Relaxed structures from a DFT study of these cases:
- MoCl5 adsorbed on a full inhibitor layer of butanoic acid (bound by nPrCOOH + NH2* → C4H7O2* + NH3; 4.3 per nm²) on amorphous Si3N4 with 4.3 NH2 and 4.3 NH per nm²
- the reaction N-H* + MoCl5 → N-MoCl4* + HCl at a full inhibitor layer of butanoic acid (bound by nPrCOOH + NH2* → C4H7O2* + NH3; 4.3 per nm²) on amorphous Si3N4 with 4.3 NH2 and 4.3 NH per nm²
- the reaction [C4H7O2]* + MoCl5 → Cl* + [C4H7O2]MoCl4 at a full inhibitor layer of butanoic acid (bound by nPrCOOH + NH2* → C4H7O2* + NH3; 4.3 per nm²) on amorphous Si3N4 with 4.3 NH2 and 4.3 NH per nm²
- MoCl5 adsorbed on a full inhibitor layer of butanoic acid (bound by nPrCOOH + NH2* → C4H7O2* + NH3; 4.3 per nm²), less one molecule per cell, on amorphous Si3N4 with 4.3 NH2 and 4.3 NH per nm²
- the reaction N-H* + MoCl5 → N-MoCl4* + HCl at a full inhibitor layer of butanoic acid (bound by nPrCOOH + NH2* → C4H7O2* + NH3; 4.3 per nm²), less one molecule per cell, on amorphous Si3N4 with 4.3 NH2 and 4.3 NH per nm²
- the reaction [C4H7O2]* + MoCl5 → Cl* + [C4H7O2]MoCl4 at a full inhibitor layer of butanoic acid (bound by nPrCOOH + NH2* → C4H7O2* + NH3; 4.3 per nm²), less one molecule per cell, on amorphous Si3N4 with 4.3 NH2 and 4.3 NH per nm²

They can include metastable forms and reference structures, such as a clean host or a free molecule. Learned potentials proposed many of the starting structures, and made any amorphous part.

A slab (C20Cl4H52MoN41O10Si31, net moment 1 μB), relaxed in r2SCAN+rVV10 with the first 39 atoms held:
159
Lattice="10.7284 0 0 0.5929 10.8538 0 0 0 27.5" pbc="T T F"
H 2.188 4.547 6
H 5.754 2.33 6.18
H 10.494 4.261 6.169
H 3.997 7.335 6.398
H 6.981 8.052 6.417
H 3.483 2.948 6.589
H 6.258 10.457 6.727
H 5.228 4.859 6.786
Si 1.007 4.577 6.898
H 1.956 8.568 7.009
H 10.335 1.802 7.178
N 3.734 6.919 7.282
Si 5.192 1.868 7.478
N 3.711 2.662 7.536
N 8.811 6.255 7.483
H 2.967 10.382 7.474
N 5.474 0.144 7.553
H 8.732 0.884 7.605
H 11.187 8.916 7.608
N 0.959 6.191 7.706
Si 7.428 7.49 7.714
N 8.138 0.096 7.828
Si 4.791 5.75 7.882
Si 2.231 7.385 7.867
N 10.335 8.554 8.019
N 1.193 3.546 8.275
Si 10.277 6.88 8.401
N 3.258 10.443 8.433
Si 10.619 2.415 8.501
N 6.178 6.616 8.522
Si 6.697 0.455 8.707
N 6.376 2.136 8.839
Si 2.889 3.427 8.774
Si 9.291 9.658 8.783
Si 8.696 4.95 8.914
N 7.897 8.588 8.904
N 9.094 3.269 8.985
N 3.942 4.813 9.137
N 2.371 7.853 9.543
Si 2.266 0.8 9.615
N 0.542 1.147 9.573
Si 3.473 9.263 9.635
Si 7.494 3.035 9.846
N 9.821 5.946 9.783
N 7.267 4.742 9.876
N 3.093 2.265 9.992
N 4.966 8.647 10.015
Si 6.62 8.931 10.013
Si 6.41 6.198 10.211
N 7.105 10.534 10.327
N 9.65 10.524 10.316
Si 3.925 5.082 10.832
N 3.405 10.56 10.809
Si 10.525 0.275 10.907
Si 1.972 7.059 11.109
N 6.986 7.613 11.073
N 4.995 6.288 11.223
N 2.291 5.33 11.286
N 7.782 2.489 11.491
Si 10.014 5.741 11.453
Si 8.418 10.323 11.501
Si 3.672 2.457 11.616
Si 4.733 7.94 11.636
N 0.948 9.671 11.626
N 4.658 3.803 11.653
N 0.384 7.04 11.766
N 10.489 4.11 11.886
N 3.04 7.99 12.143
N 4.753 1.264 12.177
N 10.496 1.353 12.295
Si 9.423 2.743 12.311
N 8.938 8.833 12.339
Si 4.383 10.716 12.252
Si 1.439 4.23 12.354
N 8.65 6.004 12.409
Si 10.609 8.547 12.399
Si 6.453 1.718 12.535
N 2.211 2.697 12.535
Si 7.891 7.489 12.482
H 4.893 4.112 12.596
N 5.27 9.293 12.602
Si 2.167 9.36 12.819
N 7.392 0.355 12.878
Si 1.308 1.393 13.215
H 8.505 5.415 13.237
N 2.934 10.832 13.29
H 5.645 9.27 13.54
H 7.811 10.637 13.702
O 6.923 7.333 13.831
O 6.278 2.726 13.866
O 1.335 4.85 13.915
N 0.853 8.796 13.878
O 9.123 2.831 13.953
O 3.534 5.037 14.37
O 8.248 4.74 14.746
C 2.385 5.031 14.746
O 0.903 1.677 14.817
C 8.793 3.674 14.93
C 5.9 2.103 15.022
C 6.88 8.039 14.979
O 7.281 9.177 15.045
O 5.686 0.916 15.054
Cl 9.826 7.053 15.342
O 3.025 2.04 15.472
Mo 11.128 8.855 15.735
C 1.887 1.773 15.758
H 5.192 7.108 15.794
Cl 9.864 10.66 15.761
H 4.823 3.509 16.086
H 6.531 3.812 16.12
C 6.231 7.297 16.102
Cl 2.669 8.993 16.097
H 10.113 2.71 16.234
C 5.791 3.015 16.198
C 1.924 5.253 16.159
H 1.662 6.314 16.233
H 6.696 6.307 16.157
C 9.123 3.156 16.294
H 0.979 4.721 16.303
H 8.453 2.309 16.478
H 3.867 5.443 17.04
H 0.557 0.86 17.154
C 1.4 1.553 17.162
H 3.155 3.852 17.193
C 2.929 4.919 17.242
H 9.712 5.001 17.24
H 5.939 9.074 17.26
C 9.008 4.183 17.412
H 8.019 4.647 17.378
C 6.307 8.056 17.417
H 5.117 1.455 17.482
C 5.87 2.242 17.509
H 0.992 2.511 17.507
H 6.829 1.716 17.565
H 3.041 0.272 17.684
H 7.359 8.157 17.703
Cl 10.935 8.301 18.035
C 2.479 1.094 18.134
H 3.189 1.906 18.295
H 4.447 7.374 18.297
C 5.516 7.376 18.524
C 2.399 5.284 18.621
C 5.689 3.116 18.741
H 5.828 6.336 18.659
H 2.184 6.352 18.69
H 4.706 3.587 18.754
C 9.247 3.569 18.785
H 6.431 3.916 18.783
H 1.467 4.754 18.839
H 10.264 3.184 18.883
H 8.567 2.737 18.974
H 1.784 10.667 19.316
H 3.117 5.033 19.405
C 1.873 0.654 19.459
H 5.65 7.889 19.477
H 9.102 4.311 19.572
H 5.788 2.528 19.655
H 1.312 1.467 19.928
H 2.649 0.34 20.159

A slab (C16Cl5H48MoN42O8Si31, net moment 1 μB), relaxed in r2SCAN+rVV10 with the first 39 atoms held:
151
Lattice="10.7284 0 0 0.5929 10.8538 0 0 0 27.5" pbc="T T F"
H 2.188 4.547 6
H 5.754 2.33 6.18
H 10.494 4.261 6.169
H 3.997 7.335 6.398
H 6.981 8.052 6.417
H 3.483 2.948 6.589
H 6.258 10.457 6.727
H 5.228 4.859 6.786
Si 1.007 4.577 6.898
H 1.956 8.568 7.009
H 10.335 1.802 7.178
N 3.734 6.919 7.282
Si 5.192 1.868 7.478
N 3.711 2.662 7.536
N 8.811 6.255 7.483
H 2.967 10.382 7.474
N 5.474 0.144 7.553
H 8.732 0.884 7.605
H 11.187 8.916 7.608
N 0.959 6.191 7.706
Si 7.428 7.49 7.714
N 8.138 0.096 7.828
Si 4.791 5.75 7.882
Si 2.231 7.385 7.867
N 10.335 8.554 8.019
N 1.193 3.546 8.275
Si 10.277 6.88 8.401
N 3.258 10.443 8.433
Si 10.619 2.415 8.501
N 6.178 6.616 8.522
Si 6.697 0.455 8.707
N 6.376 2.136 8.839
Si 2.889 3.427 8.774
Si 9.291 9.658 8.783
Si 8.696 4.95 8.914
N 7.897 8.588 8.904
N 9.094 3.269 8.985
N 3.942 4.813 9.137
N 2.371 7.853 9.543
Si 2.27 0.799 9.613
N 0.551 1.143 9.56
Si 3.472 9.256 9.633
Si 7.488 3.033 9.837
N 9.797 5.964 9.783
N 7.263 4.743 9.872
N 3.094 2.264 9.991
N 4.981 8.642 10.018
Si 6.645 8.922 10.042
Si 6.421 6.199 10.226
N 7.11 10.533 10.34
N 9.651 10.538 10.298
Si 3.928 5.085 10.831
N 3.435 10.556 10.806
Si 10.525 0.278 10.896
Si 1.964 7.068 11.11
N 7.019 7.597 11.105
N 5 6.292 11.225
N 2.301 5.342 11.273
Si 10.031 5.752 11.448
N 7.751 2.474 11.464
Si 8.442 10.331 11.499
Si 3.665 2.454 11.616
N 4.658 3.798 11.647
Si 4.704 7.938 11.646
N 0.969 9.695 11.61
N 11.108 7.06 11.743
N 10.528 4.115 11.8
N 3.033 8.001 12.141
N 4.746 1.256 12.175
N 10.469 1.378 12.256
Si 9.409 2.793 12.296
Si 1.443 4.233 12.323
N 8.972 8.853 12.312
Si 4.377 10.707 12.274
Si 10.643 8.577 12.425
Si 6.443 1.72 12.501
N 2.213 2.694 12.546
N 8.687 5.995 12.469
Si 7.953 7.5 12.508
H 4.874 4.114 12.591
N 5.266 9.278 12.612
N 7.401 0.373 12.878
Si 2.134 9.365 12.855
Si 1.258 1.398 13.191
H 8.615 5.329 13.24
N 2.93 10.845 13.305
H 5.635 9.149 13.545
H 7.895 10.71 13.739
O 6.247 2.705 13.857
N 9.005 3.334 13.863
O 1.325 4.898 13.874
N 0.85 8.814 13.869
O 7.109 7.674 13.954
O 3.537 5.173 14.155
H 8.296 2.879 14.414
H 9.802 3.567 14.442
C 2.411 5.233 14.598
H 0.893 8.14 14.618
O 0.738 1.684 14.734
C 5.768 2.136 15
O 5.559 0.944 15.069
O 9.008 7.531 15.149
H 3.661 7.785 15.089
C 7.855 7.884 15.081
H 6.469 9.37 15.694
C 1.587 1.644 15.809
H 4.636 3.665 15.805
O 2.544 2.367 15.887
H 9.538 9.988 15.93
C 2.055 5.654 15.995
H 1.112 6.21 15.963
C 5.546 3.126 16.095
H 6.349 3.869 16.074
C 3.354 7.83 16.138
H 2.432 8.415 16.201
C 7.092 8.597 16.156
H 7.659 0.289 16.328
H 1.409 10.604 16.3
H 1.832 4.721 16.528
H 4.089 5.867 16.64
H 6.398 7.859 16.575
C 3.154 6.43 16.706
H 4.118 8.379 16.691
C 8.863 10.327 16.721
C 1.146 0.648 16.833
Cl 9.273 3.368 17.077
C 7.987 9.191 17.235
H 0.239 1.062 17.292
H 4.8 1.563 17.338
H 3.673 10.781 17.394
C 5.378 2.479 17.464
H 9.478 10.733 17.527
H 8.608 8.397 17.654
H 6.361 2.184 17.846
H 2.901 6.491 17.768
C 2.193 0.338 17.887
H 7.346 9.552 18.044
H 3.673 3.638 18.098
Cl 7.556 5.803 18.261
H 2.508 1.268 18.365
C 4.675 3.393 18.456
H 1.937 9.278 18.464
H 5.224 4.325 18.604
Cl 10.627 6.708 18.675
Mo 9.552 4.748 18.837
C 2.257 10.215 18.928
Cl 0.845 3.676 19.271
H 4.572 2.912 19.431
H 1.394 10.634 19.452
H 3.018 9.975 19.672
Cl 8.688 4.043 20.763

A slab (C16Cl5H48MoN42O8Si31, net moment 1.5 μB), relaxed in r2SCAN+rVV10 with the first 39 atoms held:
151
Lattice="10.7284 0 0 0.5929 10.8538 0 0 0 27.5" pbc="T T F"
H 2.188 4.547 6
H 5.754 2.33 6.18
H 10.494 4.261 6.169
H 3.997 7.335 6.398
H 6.981 8.052 6.417
H 3.483 2.948 6.589
H 6.258 10.457 6.727
H 5.228 4.859 6.786
Si 1.007 4.577 6.898
H 1.956 8.568 7.009
H 10.335 1.802 7.178
N 3.734 6.919 7.282
Si 5.192 1.868 7.478
N 3.711 2.662 7.536
N 8.811 6.255 7.483
H 2.967 10.382 7.474
N 5.474 0.144 7.553
H 8.732 0.884 7.605
H 11.187 8.916 7.608
N 0.959 6.191 7.706
Si 7.428 7.49 7.714
N 8.138 0.096 7.828
Si 4.791 5.75 7.882
Si 2.231 7.385 7.867
N 10.335 8.554 8.019
N 1.193 3.546 8.275
Si 10.277 6.88 8.401
N 3.258 10.443 8.433
Si 10.619 2.415 8.501
N 6.178 6.616 8.522
Si 6.697 0.455 8.707
N 6.376 2.136 8.839
Si 2.889 3.427 8.774
Si 9.291 9.658 8.783
Si 8.696 4.95 8.914
N 7.897 8.588 8.904
N 9.094 3.269 8.985
N 3.942 4.813 9.137
N 2.371 7.853 9.543
Si 2.269 0.799 9.614
N 0.55 1.142 9.56
Si 3.472 9.257 9.635
Si 7.492 3.032 9.834
N 9.802 5.959 9.781
N 7.262 4.742 9.868
N 3.094 2.263 9.991
N 4.979 8.645 10.025
Si 6.644 8.921 10.041
Si 6.419 6.197 10.226
N 7.106 10.533 10.34
N 9.647 10.537 10.302
Si 3.924 5.087 10.83
N 3.434 10.557 10.808
Si 10.525 0.272 10.896
Si 1.957 7.072 11.112
N 7.019 7.595 11.099
N 4.998 6.292 11.226
N 2.296 5.345 11.273
Si 10.029 5.749 11.446
N 7.764 2.471 11.457
Si 8.435 10.336 11.503
Si 3.666 2.453 11.617
N 4.657 3.797 11.637
Si 4.7 7.937 11.648
N 0.964 9.687 11.609
N 11.099 7.061 11.75
N 10.526 4.116 11.814
N 3.029 8.002 12.143
N 4.746 1.257 12.189
N 10.477 1.372 12.257
Si 9.416 2.784 12.299
Si 1.445 4.237 12.328
N 8.955 8.857 12.32
Si 4.378 10.704 12.274
N 8.668 5.979 12.445
Si 10.629 8.579 12.435
Si 6.446 1.733 12.496
N 2.215 2.697 12.546
Si 7.946 7.495 12.504
H 4.891 4.111 12.578
N 5.272 9.273 12.623
N 7.401 0.386 12.885
Si 2.126 9.365 12.857
Si 1.265 1.399 13.192
H 8.611 5.33 13.229
N 2.931 10.842 13.307
H 5.57 9.134 13.581
H 7.859 10.707 13.732
O 6.258 2.775 13.802
N 9.035 3.29 13.893
O 1.338 4.906 13.879
N 0.841 8.824 13.871
O 7.081 7.561 13.957
O 3.55 5.212 14.127
H 9.867 3.545 14.413
H 8.463 2.697 14.475
C 2.427 5.272 14.582
H 0.862 8.173 14.64
O 0.76 1.702 14.739
H 3.59 7.829 14.929
C 5.863 2.275 15.002
O 9.059 7.423 15.003
C 7.853 7.497 15.078
O 5.701 1.088 15.177
C 1.62 1.666 15.806
H 4.721 3.814 15.8
O 2.591 2.375 15.861
H 6.441 4.115 15.868
C 5.683 3.341 16.033
C 2.09 5.727 15.973
H 1.128 6.249 15.957
C 3.358 7.926 15.994
H 2.449 8.522 16.099
H 6.347 9.622 16.068
H 6.096 7.162 16.242
H 1.468 10.629 16.291
C 7.088 7.602 16.356
H 1.913 4.801 16.535
H 4.164 8.492 16.463
H 4.125 5.997 16.579
C 3.185 6.554 16.632
H 7.974 9.532 16.719
C 1.179 0.673 16.837
C 6.979 9.078 16.775
Cl 9.344 4.571 16.894
H 7.647 7.055 17.116
H 0.255 1.062 17.286
H 3.184 0.176 17.401
H 4.971 2.006 17.541
C 5.703 2.812 17.458
H 6.684 2.373 17.668
H 2.942 6.667 17.693
C 2.23 0.376 17.9
C 6.434 9.221 18.188
H 4.384 4.294 18.33
Cl 10.356 7.293 18.305
H 5.454 8.747 18.291
H 2.689 2.425 18.424
H 6.088 4.751 18.359
H 2.536 10.307 18.413
C 5.398 3.909 18.467
H 6.327 10.274 18.455
C 2.395 1.498 18.916
H 7.107 8.753 18.91
Mo 9.919 5.11 19.001
H 1.459 1.679 19.45
H 5.482 3.543 19.491
Cl 9.418 2.931 19.641
H 3.161 1.253 19.655
Cl 1.299 4.881 19.7
Cl 8.273 5.877 20.309

A slab (C16Cl5H48MoN42O8Si31, net moment 1 μB), relaxed in r2SCAN+rVV10 with the first 39 atoms held:
151
Lattice="10.7284 0 0 0.5929 10.8538 0 0 0 27.5" pbc="T T F"
H 2.188 4.547 6
H 5.754 2.33 6.18
H 10.494 4.261 6.169
H 3.997 7.335 6.398
H 6.981 8.052 6.417
H 3.483 2.948 6.589
H 6.258 10.457 6.727
H 5.228 4.859 6.786
Si 1.007 4.577 6.898
H 1.956 8.568 7.009
H 10.335 1.802 7.178
N 3.734 6.919 7.282
Si 5.192 1.868 7.478
N 3.711 2.662 7.536
N 8.811 6.255 7.483
H 2.967 10.382 7.474
N 5.474 0.144 7.553
H 8.732 0.884 7.605
H 11.187 8.916 7.608
N 0.959 6.191 7.706
Si 7.428 7.49 7.714
N 8.138 0.096 7.828
Si 4.791 5.75 7.882
Si 2.231 7.385 7.867
N 10.335 8.554 8.019
N 1.193 3.546 8.275
Si 10.277 6.88 8.401
N 3.258 10.443 8.433
Si 10.619 2.415 8.501
N 6.178 6.616 8.522
Si 6.697 0.455 8.707
N 6.376 2.136 8.839
Si 2.889 3.427 8.774
Si 9.291 9.658 8.783
Si 8.696 4.95 8.914
N 7.897 8.588 8.904
N 9.094 3.269 8.985
N 3.942 4.813 9.137
N 2.371 7.853 9.543
Si 2.264 0.797 9.618
N 0.546 1.153 9.573
Si 3.475 9.262 9.641
Si 7.491 3.032 9.839
N 9.806 5.952 9.78
N 7.27 4.74 9.884
N 3.085 2.264 9.994
N 4.975 8.649 10.03
Si 6.633 8.921 10.034
Si 6.415 6.196 10.216
N 7.105 10.532 10.336
N 9.648 10.554 10.3
Si 3.932 5.082 10.827
N 3.409 10.563 10.82
Si 10.527 0.275 10.901
Si 1.967 7.064 11.098
N 7.006 7.595 11.101
N 5.001 6.285 11.229
N 2.301 5.334 11.26
Si 10.037 5.742 11.444
N 7.759 2.459 11.468
Si 8.433 10.332 11.49
Si 3.675 2.448 11.607
N 4.668 3.789 11.63
Si 4.712 7.936 11.637
N 0.961 9.683 11.592
N 11.109 7.051 11.731
N 10.532 4.105 11.824
N 3.034 7.994 12.135
N 4.745 1.248 12.175
N 10.485 1.363 12.296
Si 9.41 2.781 12.313
Si 1.453 4.24 12.323
N 8.958 8.848 12.29
Si 4.371 10.702 12.272
Si 10.629 8.566 12.401
Si 6.447 1.708 12.503
N 8.7 5.997 12.466
Si 7.946 7.495 12.495
N 2.231 2.7 12.568
H 4.904 4.107 12.568
N 5.263 9.274 12.63
Si 2.128 9.353 12.829
N 7.405 0.364 12.886
Si 1.284 1.401 13.196
H 8.57 5.299 13.198
N 2.913 10.838 13.332
H 5.55 9.147 13.592
H 7.843 10.666 13.719
N 0.841 8.797 13.84
O 6.219 2.691 13.859
N 8.984 3.301 13.874
O 1.374 4.958 13.855
O 7.083 7.535 13.949
O 3.594 5.235 14.052
H 8.29 2.85 14.448
H 9.738 3.659 14.446
C 2.477 5.358 14.51
H 0.869 8.115 14.582
O 0.882 1.972 14.752
H 4.049 7.804 14.82
C 5.598 2.147 14.945
O 5.43 0.951 15.043
O 9.035 7.677 15.045
C 7.835 7.53 15.084
H 11.164 10.509 15.381
H 5.137 4.142 15.453
H 2.695 8.557 15.661
H 1.261 6.512 15.815
C 3.613 7.987 15.805
C 0.593 1.521 15.945
H 3.084 2.75 15.903
C 2.173 5.911 15.867
H 2.09 10.529 15.858
C 5.187 3.175 15.955
C 0.511 0.057 16.155
H 6.022 7.643 16.161
C 7.038 7.293 16.328
H 6.977 6.202 16.431
H 4.291 8.626 16.376
H 1.886 5.048 16.477
Cl 9.675 4.992 16.506
H 4.215 6.043 16.522
C 3.32 6.671 16.514
H 8.337 9.767 16.649
C 3.867 2.863 16.662
H 5.998 3.23 16.692
O 0.444 2.351 16.86
H 10.602 8.557 16.859
H 4.028 0.726 17.037
H 3.6 3.747 17.246
Cl 8.237 2.095 17.27
H 6.722 9.871 17.348
H 1.517 8.432 17.504
C 7.716 9.438 17.487
C 0.702 10.447 17.543
C 3.885 1.654 17.59
H 3.057 6.851 17.56
C 7.659 7.918 17.57
C 0.557 8.933 17.625
H 8.66 7.505 17.714
H 9.888 0.058 17.808
H 2.948 1.594 18.148
Mo 9.931 3.433 18.189
H 4.697 1.737 18.317
H 1.435 10.797 18.274
H 7.069 7.609 18.437
H 8.14 9.87 18.396
H 10.888 8.639 18.598
Cl 1.094 4.57 18.905
Cl 8.486 4.609 19.487
Cl 10.265 1.888 19.845

A slab (C16H48N42O8Si31), relaxed in r2SCAN+rVV10 with the first 39 atoms held:
145
Lattice="10.7284 0 0 0.5929 10.8538 0 0 0 27.5" pbc="T T F"
H 2.188 4.547 6
H 5.754 2.33 6.18
H 10.494 4.261 6.169
H 3.997 7.335 6.398
H 6.981 8.052 6.417
H 3.483 2.948 6.589
H 6.258 10.457 6.727
H 5.228 4.859 6.786
Si 1.007 4.577 6.898
H 1.956 8.568 7.009
H 10.335 1.802 7.178
N 3.734 6.919 7.282
Si 5.192 1.868 7.478
N 3.711 2.662 7.536
N 8.811 6.255 7.483
H 2.967 10.382 7.474
N 5.474 0.144 7.553
H 8.732 0.884 7.605
H 11.187 8.916 7.608
N 0.959 6.191 7.706
Si 7.428 7.49 7.714
N 8.138 0.096 7.828
Si 4.791 5.75 7.882
Si 2.231 7.385 7.867
N 10.335 8.554 8.019
N 1.193 3.546 8.275
Si 10.277 6.88 8.401
N 3.258 10.443 8.433
Si 10.619 2.415 8.501
N 6.178 6.616 8.522
Si 6.697 0.455 8.707
N 6.376 2.136 8.839
Si 2.889 3.427 8.774
Si 9.291 9.658 8.783
Si 8.696 4.95 8.914
N 7.897 8.588 8.904
N 9.094 3.269 8.985
N 3.942 4.813 9.137
N 2.371 7.853 9.543
Si 2.263 0.797 9.617
N 0.545 1.151 9.573
Si 3.475 9.263 9.641
Si 7.491 3.033 9.839
N 9.806 5.954 9.779
N 7.269 4.741 9.883
N 3.092 2.262 9.988
N 4.974 8.649 10.037
Si 6.633 8.919 10.033
Si 6.417 6.197 10.214
N 7.106 10.53 10.338
N 9.649 10.539 10.305
Si 3.933 5.086 10.829
N 3.406 10.563 10.819
Si 10.524 0.276 10.906
Si 1.966 7.068 11.104
N 7.022 7.591 11.089
N 5.004 6.289 11.234
N 2.306 5.339 11.275
Si 10.04 5.741 11.439
N 7.753 2.467 11.472
Si 8.435 10.322 11.494
Si 3.673 2.449 11.603
N 4.665 3.793 11.641
Si 4.702 7.938 11.644
N 0.956 9.686 11.609
N 11.107 7.054 11.732
N 10.53 4.1 11.802
N 3.029 7.997 12.146
N 4.742 1.247 12.175
N 10.476 1.366 12.29
Si 9.412 2.788 12.316
Si 1.447 4.231 12.317
N 8.955 8.844 12.322
Si 4.363 10.701 12.272
Si 10.63 8.564 12.414
Si 6.445 1.7 12.489
N 2.233 2.7 12.549
N 8.705 5.99 12.464
Si 7.946 7.483 12.488
H 4.898 4.106 12.581
N 5.264 9.274 12.633
Si 2.123 9.36 12.847
N 7.408 0.365 12.883
Si 1.279 1.411 13.207
H 8.595 5.292 13.201
N 2.915 10.839 13.333
H 5.518 9.142 13.604
H 7.821 10.66 13.705
O 1.297 4.936 13.848
O 6.206 2.666 13.87
N 8.978 3.333 13.878
O 7.04 7.495 13.917
N 0.84 8.79 13.858
O 3.483 5.249 14.261
H 8.236 2.895 14.4
H 9.741 3.586 14.495
C 2.324 5.32 14.615
H 0.892 8.098 14.588
O 0.893 2.012 14.697
C 5.662 2.075 14.963
O 5.554 0.871 15.057
C 7.703 7.385 15.09
H 3.626 7.828 15.143
O 8.908 7.47 15.162
H 10.976 10.615 15.373
H 5.303 4.062 15.618
H 3.119 2.822 15.676
H 0.944 6.377 15.842
C 0.263 1.726 15.857
C 5.231 3.051 16.019
C 1.863 5.795 15.967
H 5.778 7.4 15.981
H 2.337 8.544 16.117
C 0.163 0.275 16.198
C 3.233 7.923 16.16
H 1.776 10.726 16.172
C 6.795 7.123 16.256
H 6.799 6.035 16.396
O 10.588 2.634 16.541
C 3.806 2.789 16.527
H 1.538 4.889 16.495
H 7.907 9.67 16.577
H 3.736 0.622 16.658
H 3.836 5.954 16.79
C 2.922 6.554 16.752
H 3.967 8.464 16.762
H 5.94 2.956 16.85
H 10.294 8.798 17.044
H 6.234 9.712 17.123
H 3.541 3.634 17.169
C 3.61 1.492 17.302
C 7.233 9.346 17.373
C 10.212 0 17.529
H 9.197 0.404 17.499
C 7.256 7.831 17.525
H 2.607 1.463 17.735
H 2.575 6.669 17.783
H 8.264 7.492 17.774
C 10.771 9.365 17.847
H 1.054 8.971 17.979
H 4.329 1.409 18.121
H 10.73 0.548 18.321
H 6.604 7.524 18.348
H 7.551 9.842 18.292
H 10.22 9.169 18.768

A slab (C16H48N42O8Si31), relaxed in r2SCAN+rVV10 with the first 39 atoms held:
145
Lattice="10.7284 0 0 0.5929 10.8538 0 0 0 27.5" pbc="T T F"
H 2.188 4.547 6
H 5.754 2.33 6.18
H 10.494 4.261 6.169
H 3.997 7.335 6.398
H 6.981 8.052 6.417
H 3.483 2.948 6.589
H 6.258 10.457 6.727
H 5.228 4.859 6.786
Si 1.007 4.577 6.898
H 1.956 8.568 7.009
H 10.335 1.802 7.178
N 3.734 6.919 7.282
Si 5.192 1.868 7.478
N 3.711 2.662 7.536
N 8.811 6.255 7.483
H 2.967 10.382 7.474
N 5.474 0.144 7.553
H 8.732 0.884 7.605
H 11.187 8.916 7.608
N 0.959 6.191 7.706
Si 7.428 7.49 7.714
N 8.138 0.096 7.828
Si 4.791 5.75 7.882
Si 2.231 7.385 7.867
N 10.335 8.554 8.019
N 1.193 3.546 8.275
Si 10.277 6.88 8.401
N 3.258 10.443 8.433
Si 10.619 2.415 8.501
N 6.178 6.616 8.522
Si 6.697 0.455 8.707
N 6.376 2.136 8.839
Si 2.889 3.427 8.774
Si 9.291 9.658 8.783
Si 8.696 4.95 8.914
N 7.897 8.588 8.904
N 9.094 3.269 8.985
N 3.942 4.813 9.137
N 2.371 7.853 9.543
Si 2.265 0.798 9.614
N 0.547 1.144 9.559
Si 3.476 9.263 9.639
Si 7.49 3.034 9.836
N 9.801 5.96 9.784
N 7.268 4.741 9.88
N 3.088 2.265 9.993
N 4.976 8.646 10.028
Si 6.634 8.922 10.034
Si 6.417 6.198 10.216
N 7.107 10.532 10.338
N 9.65 10.535 10.3
Si 3.932 5.084 10.83
N 3.41 10.564 10.814
Si 10.526 0.274 10.892
Si 1.964 7.069 11.107
N 7.018 7.595 11.098
N 5.004 6.287 11.233
N 2.304 5.339 11.278
Si 10.031 5.75 11.447
N 7.754 2.471 11.466
Si 8.438 10.326 11.493
Si 3.666 2.45 11.613
N 4.659 3.793 11.646
Si 4.705 7.939 11.636
N 0.963 9.691 11.612
N 11.107 7.056 11.748
N 10.527 4.114 11.815
N 3.032 7.996 12.145
N 4.744 1.252 12.183
N 10.473 1.375 12.256
Si 9.411 2.787 12.301
Si 1.446 4.232 12.323
N 8.967 8.85 12.32
Si 4.369 10.702 12.266
Si 10.639 8.574 12.424
Si 6.444 1.711 12.49
N 8.685 5.989 12.467
Si 7.95 7.495 12.494
N 2.219 2.696 12.556
H 4.878 4.111 12.589
N 5.265 9.276 12.62
Si 2.132 9.362 12.849
N 7.406 0.371 12.878
Si 1.264 1.393 13.182
H 8.615 5.332 13.243
N 2.929 10.841 13.323
H 5.556 9.143 13.579
H 7.843 10.68 13.714
O 6.242 2.685 13.86
N 9.008 3.308 13.887
O 1.333 4.907 13.878
N 0.849 8.807 13.873
O 7.101 7.635 13.952
O 3.544 5.169 14.187
H 8.347 2.774 14.429
H 9.821 3.524 14.451
C 2.408 5.253 14.601
H 0.903 8.097 14.587
O 0.733 1.713 14.722
C 5.793 2.119 15.005
H 3.713 7.773 15.005
O 5.638 0.921 15.121
O 9.003 7.445 15.135
C 7.834 7.749 15.087
C 1.503 1.625 15.839
H 4.623 3.662 15.76
H 1.098 6.279 15.932
H 6.421 9.12 15.868
O 2.446 2.348 16.034
C 2.04 5.724 15.984
C 3.384 7.882 16.042
H 2.476 8.49 16.049
C 5.527 3.128 16.077
H 6.329 3.875 16.056
C 7.038 8.294 16.238
H 9.441 9.757 16.242
H 1.324 10.554 16.182
H 1.816 4.806 16.542
H 6.337 7.504 16.533
H 4.148 8.441 16.583
H 4.063 5.931 16.654
C 3.14 6.518 16.676
H 8.103 10.803 16.747
C 0.988 0.58 16.782
C 8.745 9.974 17.056
H 10.754 0.948 17.163
H 4.625 1.689 17.364
C 7.905 8.749 17.404
C 5.34 2.508 17.452
H 3.47 10.727 17.484
H 2.87 6.642 17.729
H 8.553 7.924 17.712
H 6.286 2.068 17.785
C 1.94 0.24 17.915
H 9.331 10.301 17.917
H 3.857 3.898 18.177
H 7.25 8.977 18.249
H 1.659 9.147 18.304
H 2.194 1.15 18.466
C 4.839 3.521 18.47
H 5.514 4.378 18.552
C 1.938 10.051 18.851
H 1.035 10.43 19.336
H 4.746 3.075 19.462
H 2.643 9.766 19.633
